Relaxed crystal structures

Na2W3Mo3S6 (P-6), relaxed in r2SCAN:
{"group": "P-6", "cell": {"a": 8.48, "c": 4.407}, "sites": [["Na", "1c", "1/3", "2/3", 0], ["Na", "1f", "2/3", "1/3", 0.5], ["Mo", "3j", 0.0471, 0.1997, 0], ["S", "3j", 0.3772, 0.287, 0], ["W", "3k", 0.9534, 0.8023, 0.5], ["S", "3k", 0.6217, 0.7118, 0.5]]}

NaTl3S4 (I422), relaxed in r2SCAN:
{"group": "I422", "cell": {"a": 7.667, "c": 6.853}, "sites": [["Na", "2a", 0, 0, 0], ["Tl", "2b", 0, 0, 0.5], ["Tl", "4c", 0, 0.5, 0], ["S", "8j", 0.1771, 0.6771, 0.25]]}

Na3Tl5S8 (P422), relaxed in r2SCAN:
{"group": "P422", "cell": {"a": 7.545, "c": 6.811}, "sites": [["Na", "1a", 0, 0, 0], ["Tl", "1b", 0, 0, 0.5], ["Na", "1c", 0.5, 0.5, 0], ["Na", "1d", 0.5, 0.5, 0.5], ["Tl", "2e", 0.5, 0, 0], ["Tl", "2f", 0.5, 0, 0.5], ["S", "8p", 0.1858, 0.6751, 0.2478]]}

KNaAu2S4 (P4/mnc), relaxed in r2SCAN:
{"group": "P4/mnc", "cell": {"a": 7.317, "c": 6.981}, "sites": [["Na", "2a", 0, 0, 0], ["K", "2b", 0, 0, 0.5], ["Au", "4c", 0, 0.5, 0], ["S", "8g", 0.1544, 0.6544, 0.25]]}

KNaAu2S4 (P4/m), relaxed in r2SCAN:
{"group": "P4/m", "cell": {"a": 7.306, "c": 3.482}, "sites": [["Na", "1a", 0, 0, 0], ["K", "1c", 0.5, 0.5, 0], ["Au", "2e", 0, 0.5, 0], ["S", "4k", 0.1442, 0.3347, 0.5]]}

NaLaS4 (P4/nbm), relaxed in r2SCAN:
{"group": "P4/nbm", "origin": 1, "cell": {"a": 6.056, "c": 7.417}, "sites": [["La", "2a", 0, 0, 0], ["Na", "2b", 0, 0, 0.5], ["S", "8m", 0.1225, 0.6225, 0.2398]]}

NaLaS4 (P4/nbm), relaxed in r2SCANh:
{"group": "P4/nbm", "origin": 1, "cell": {"a": 6.052, "c": 7.41}, "sites": [["La", "2a", 0, 0, 0], ["Na", "2b", 0, 0, 0.5], ["S", "8m", 0.1222, 0.6222, 0.2396]]}

Na3Tl5S8 (C2), relaxed in r2SCAN:
{"group": "C2", "cell": {"a": 10.67, "b": 8.805, "c": 8.673, "beta": 90.07}, "sites": [["Tl", "2a", 0, -0.0345, 0], ["Na", "2b", 0, 0.4504, 0.5], ["Na", "4c", 0.2535, 0.2138, 0.2586], ["Tl", "2a", 0, 0.4888, 0], ["Tl", "2b", 0, 0, 0.5], ["Tl", "4c", 0.2451, 0.7474, 0.2493], ["S", "4c", 0.9782, 0.6605, 0.7516], ["S", "4c", 0.7713, 0.4212, 1.0058], ["S", "4c", 0.7268, 0.4321, 0.4851], ["S", "4c", 0.5231, 0.6922, 0.7293]]}

NaTlS2 (Fdd2), relaxed in r2SCAN:
{"group": "Fdd2", "cell": {"a": 8.523, "b": 10.588, "c": 8.58}, "sites": [["Na", "8a", 0, 0, 0], ["Tl", "8a", 0, 0, 0.4644], ["S", "16b", 0.0076, 0.2309, 0.5276]]}

KNaTl2S4 (P4/mcc), relaxed in r2SCAN:
{"group": "P4/mcc", "cell": {"a": 7.614, "c": 6.84}, "sites": [["Na", "2a", 0, 0, 0.25], ["K", "2c", 0.5, 0.5, 0.25], ["Tl", "4f", 0, 0.5, 0.25], ["S", "8m", 0.1709, 0.3145, 0]]}

NaLaS4 (I422), relaxed in r2SCAN:
{"group": "I422", "cell": {"a": 6.01, "c": 7.337}, "sites": [["La", "2a", 0, 0, 0], ["Na", "2b", 0, 0, 0.5], ["S", "8j", 0.1233, 0.6233, 0.25]]}

NaLaS4 (C2), relaxed in r2SCAN:
{"group": "C2", "cell": {"a": 8.931, "b": 4.492, "c": 8.261, "beta": 119.6}, "sites": [["La", "2a", 0, 0.1446, 0], ["Na", "2b", 0, 0.8537, 0.5], ["S", "4c", 0.1632, 0.3806, 0.7841], ["S", "4c", 0.8392, 0.6503, 0.7297]]}
